Relaxed point defects in Se7S2 (C2)

Each is one defect in a periodic cell, named by the atoms that it adds and removes. Nearby atoms may have rearranged, and its site needn't be the most stable one. Unless it was free, the lattice is the bulk crystal's, which may come from another functional.

S in place of one Se atom (S17Se55, charge -6), relaxed in r2SCAN+rVV10:
72
Lattice="-7.507 8.5956 0.0286 -7.507 -8.5956 0.0286 -0.0065 0 14.6809" pbc="T T T"
Se -7.473 6.269 0.124
S -8.259 -7.287 0.686
Se -7.025 3.792 1.477
Se -6.478 -4.538 1.584
Se -10.228 -2.923 1.585
Se -2.768 1.535 1.58
Se -10.743 1.687 1.617
Se -2.909 -2.421 1.661
Se -6.81 -0.252 1.69
Se -13.561 -0.624 2.369
Se -8.559 3.947 3.203
Se -8.142 -4.714 3.299
Se -11.796 -3.435 3.274
Se -4.59 -2.429 3.337
Se -8.649 -0.491 3.252
Se -12.383 1.748 3.384
Se -0.53 -0.464 3.57
Se -4.88 1.842 3.863
Se -11.737 -1.487 4.666
Se -8.084 1.087 4.898
Se -7.416 -3.192 4.972
Se -3.807 -0.889 4.979
Se -7.418 5.114 4.953
Se -11.338 3.276 5.088
Se -3.329 2.859 5.303
Se -7.354 -7.845 5.477
S -10.425 -2.381 6.356
S -6.953 -0.124 6.433
S -6.719 -4.631 6.54
S -2.901 -2.369 6.495
S -6.878 3.562 6.481
S -10.966 1.64 6.613
S -3.156 1.432 7.021
S -6.832 7.777 7.015
S -11.609 -2.862 7.923
S -4.333 -2.676 7.906
S -8.333 3.675 7.928
S -8.161 -4.708 7.984
S -8.275 -0.419 7.963
S -12.281 1.897 8.145
S -0.862 -0.695 8.33
S -4.365 2.203 8.505
Se -7.44 -3.23 9.548
Se -11.19 -1.212 9.469
Se -4.035 -1.196 9.521
Se -7.526 1.066 9.583
Se -7.499 4.939 9.604
Se -11.283 3.177 9.724
Se -7.589 -8.002 9.978
Se -2.977 2.925 10.054
Se -6.359 3.439 11.006
Se -6.545 -0.462 11.144
Se -10.313 -2.472 11.202
Se -6.651 -4.677 11.278
Se -10.581 1.553 11.318
Se -13.954 -0.979 11.361
Se -2.775 1.166 11.597
Se -2.499 -2.724 11.747
Se -12.116 -2.811 12.875
Se -8.317 -0.425 12.9
Se -12.433 1.266 12.85
Se -8.316 -4.625 12.983
Se -4.6 -2.458 12.996
Se -4.716 1.585 12.986
Se -8.72 4.719 13.359
Se -0.333 -0.09 13.615
Se -11.564 2.923 14.474
Se -7.456 -3.086 14.596
Se -7.68 1.125 14.622
Se -11.299 -1.455 14.66
Se -3.891 -0.975 14.68
Se -3.864 3.001 14.659

S in place of one Se atom (S17Se55, charge -1, atomic moments summing to 0.6 μB), loosely relaxed in r2SCAN+rVV10:
72
Lattice="-7.507 8.5956 0.0286 -7.507 -8.5956 0.0286 -0.0065 0 14.6809" pbc="T T T"
Se -7.493 -7.613 0.044
Se -7.496 -3.323 0.046
Se -3.7 3.139 0.027
Se -7.496 5.212 0.046
Se -11.266 -1.207 0.059
Se -3.7 -1.226 0.053
Se -7.486 1.044 0.05
Se -11.273 3.114 0.054
Se -6.562 3.778 1.647
Se -6.625 -4.793 1.693
Se -10.404 -2.678 1.723
Se -2.83 -2.716 1.71
Se -14.154 -0.52 1.737
Se -6.633 -0.46 1.713
Se -10.397 1.665 1.729
Se -2.845 1.678 1.697
Se -8.353 -4.771 3.425
Se -12.165 -2.701 3.403
Se -4.584 -2.643 3.375
Se -8.351 -0.472 3.371
Se -0.839 -0.489 3.364
Se -12.137 1.648 3.39
Se -4.591 1.703 3.38
S -8.278 3.919 3.483
Se -3.732 -1.184 5.038
Se -7.552 1.048 5.021
Se -7.513 5.22 5.041
Se -7.497 -7.611 5.057
Se -7.499 -3.311 5.077
Se -11.289 -1.215 5.054
Se -11.303 3.109 5.059
Se -3.744 3.149 5.051
S -3.037 -2.606 6.643
S -6.794 -0.349 6.619
S -3.008 1.714 6.637
S -6.782 -4.738 6.666
S -10.555 -2.601 6.667
S -14.303 -0.449 6.681
S -10.593 1.693 6.654
S -6.781 3.8 6.666
S -8.246 -4.734 8.101
S -12.01 -2.615 8.11
S -4.495 -2.563 8.082
S -8.233 -0.398 8.073
S -0.742 -0.434 8.064
S -12.04 1.684 8.106
S -4.451 1.698 8.087
S -8.254 3.816 8.084
Se -7.545 -7.612 9.685
Se -7.549 -3.316 9.689
Se -11.304 -1.198 9.698
Se -3.763 -1.181 9.687
Se -7.537 1.011 9.681
Se -11.328 3.108 9.687
Se -3.759 3.117 9.68
Se -7.552 5.227 9.676
Se -6.686 3.782 11.349
Se -6.689 -4.778 11.359
Se -2.905 -2.666 11.356
Se -10.436 -2.647 11.389
Se -14.205 -0.495 11.394
Se -6.686 -0.458 11.375
Se -10.462 1.654 11.367
Se -2.896 1.654 11.363
Se -4.607 -2.641 13.048
Se -0.871 -0.484 13.033
Se -8.392 -4.79 13.079
Se -12.149 -2.66 13.063
Se -8.368 -0.434 13.062
Se -12.158 1.65 13.063
Se -4.589 1.66 13.052
Se -8.394 3.777 13.062

S in place of one Se atom (S17Se55, charge -3, atomic moments summing to 0.6 μB), loosely relaxed in r2SCAN+rVV10:
72
Lattice="-7.507 8.5956 0.0286 -7.507 -8.5956 0.0286 -0.0065 0 14.6809" pbc="T T T"
Se -3.38 3.017 0.042
Se -7.433 -7.743 0.078
Se -7.437 -3.363 0.077
Se -11.093 -1.305 0.09
Se -3.651 -1.251 0.076
Se -7.405 1.209 0.076
Se -11.255 3.14 0.097
Se -7.432 5.189 0.122
Se -6.28 3.699 1.53
Se -13.979 -0.619 1.619
Se -6.604 -4.86 1.725
Se -10.34 -2.778 1.748
Se -6.583 -0.374 1.666
Se -2.607 1.529 1.7
Se -10.42 1.664 1.741
Se -2.671 -2.792 1.892
Se -12.248 -2.865 3.338
Se -4.656 -2.623 3.332
Se -8.354 -0.459 3.293
Se -12.259 1.468 3.347
Se -4.555 1.741 3.327
Se -8.334 -4.838 3.426
Se -1.013 -0.428 3.57
S -8.801 4.304 3.606
Se -7.719 1.129 4.933
Se -11.325 -1.341 5.015
Se -3.979 -1.153 5.005
Se -11.506 2.969 5.034
Se -3.7 3.108 5.019
Se -7.602 5.492 4.964
Se -7.439 -7.631 5.111
Se -7.512 -3.326 5.067
S -6.911 3.924 6.532
S -3.203 -2.56 6.608
S -6.895 -0.217 6.565
S -3.026 1.646 6.641
S -6.76 -4.71 6.676
S -10.551 -2.659 6.651
S -14.204 -0.452 6.738
S -10.702 1.654 6.654
S -8.289 3.937 8.03
S -8.221 -4.741 8.114
S -12.003 -2.679 8.11
S -4.602 -2.503 8.094
S -0.679 -0.489 8.078
S -8.286 -0.32 8.054
S -4.486 1.743 8.069
S -12.098 1.664 8.163
Se -7.53 -7.685 9.726
Se -7.567 -3.305 9.701
Se -11.3 -1.277 9.711
Se -3.793 -1.12 9.664
Se -7.592 1.113 9.651
Se -11.335 3.114 9.693
Se -3.721 3.114 9.667
Se -7.528 5.279 9.659
Se -2.924 -2.623 11.318
Se -2.842 1.624 11.338
Se -6.662 3.818 11.349
Se -6.636 -4.749 11.353
Se -10.416 -2.719 11.401
Se -14.203 -0.551 11.439
Se -6.713 -0.343 11.354
Se -10.458 1.679 11.391
Se -8.322 -4.824 13.075
Se -12.094 -2.708 13.111
Se -4.571 -2.614 13.065
Se -0.914 -0.542 13.053
Se -8.336 -0.355 13.084
Se -12.148 1.673 13.087
Se -4.49 1.706 13.064
Se -8.352 3.836 13.06

S in place of one Se atom (S17Se55, charge -5, atomic moments summing to 0.7 μB), loosely relaxed in r2SCAN+rVV10:
72
Lattice="-7.507 8.5956 0.0286 -7.507 -8.5956 0.0286 -0.0065 0 14.6809" pbc="T T T"
Se -4.002 -1.142 0.032
S -8.063 -7.478 0.09
Se -11.324 -1.348 0.106
Se -7.507 5.904 0.12
Se -2.443 1.541 1.434
Se -6.694 -4.785 1.614
Se -6.737 3.878 1.574
Se -10.251 -2.861 1.714
Se -2.994 -2.566 1.679
Se -6.737 -0.35 1.71
Se -10.656 1.758 1.667
Se -13.641 -0.672 2.139
Se -8.355 -4.871 3.327
Se -0.587 -0.423 3.344
Se -8.348 3.919 3.268
Se -11.832 -3.202 3.41
Se -4.676 -2.608 3.352
Se -8.489 -0.351 3.361
Se -12.303 1.662 3.393
Se -4.495 1.783 3.406
Se -7.563 -3.265 4.93
Se -11.441 -1.399 4.937
Se -3.871 -1.043 4.963
Se -7.699 1.129 5.03
Se -7.4 5.277 4.994
Se -3.489 2.976 5.143
Se -11.303 3.188 5.078
Se -7.455 -7.691 5.211
S -6.761 -4.616 6.513
S -2.963 -2.433 6.506
S -10.433 -2.533 6.603
S -6.883 -0.247 6.624
S -6.771 3.832 6.592
S -10.811 1.65 6.654
S -14.332 -0.592 6.831
S -3.104 1.437 6.79
S -8.199 -4.772 7.959
S -4.342 -2.743 7.982
S -8.273 3.807 7.995
S -11.795 -2.759 8.102
S -8.316 -0.311 8.089
S -0.8 -0.549 8.175
S -12.185 1.856 8.155
S -4.39 1.971 8.282
Se -7.564 -3.263 9.529
Se -3.925 -1.34 9.623
Se -11.242 -1.198 9.643
Se -7.541 1.076 9.711
Se -7.527 5.118 9.694
Se -7.537 -7.78 9.792
Se -3.165 2.969 9.811
Se -11.263 3.18 9.756
Se -6.265 3.708 11.024
Se -6.731 -4.659 11.255
Se -14.016 -0.629 11.33
Se -6.62 -0.5 11.272
Se -10.376 -2.535 11.358
Se -2.697 1.3 11.439
Se -10.66 1.613 11.454
Se -9.996 5.638 11.763
Se -8.467 -4.641 12.956
Se -12.217 -2.694 13.036
Se -8.37 -0.445 12.999
Se -12.471 1.613 13.044
Se -4.562 1.658 12.962
Se -4.726 -2.598 13.051
Se -8.693 4.387 13.304
Se -0.994 -0.498 13.37
Se -7.606 -3.238 14.637
Se -7.589 1.067 14.649
Se -3.696 3.068 14.616
Se -11.603 3.149 14.658
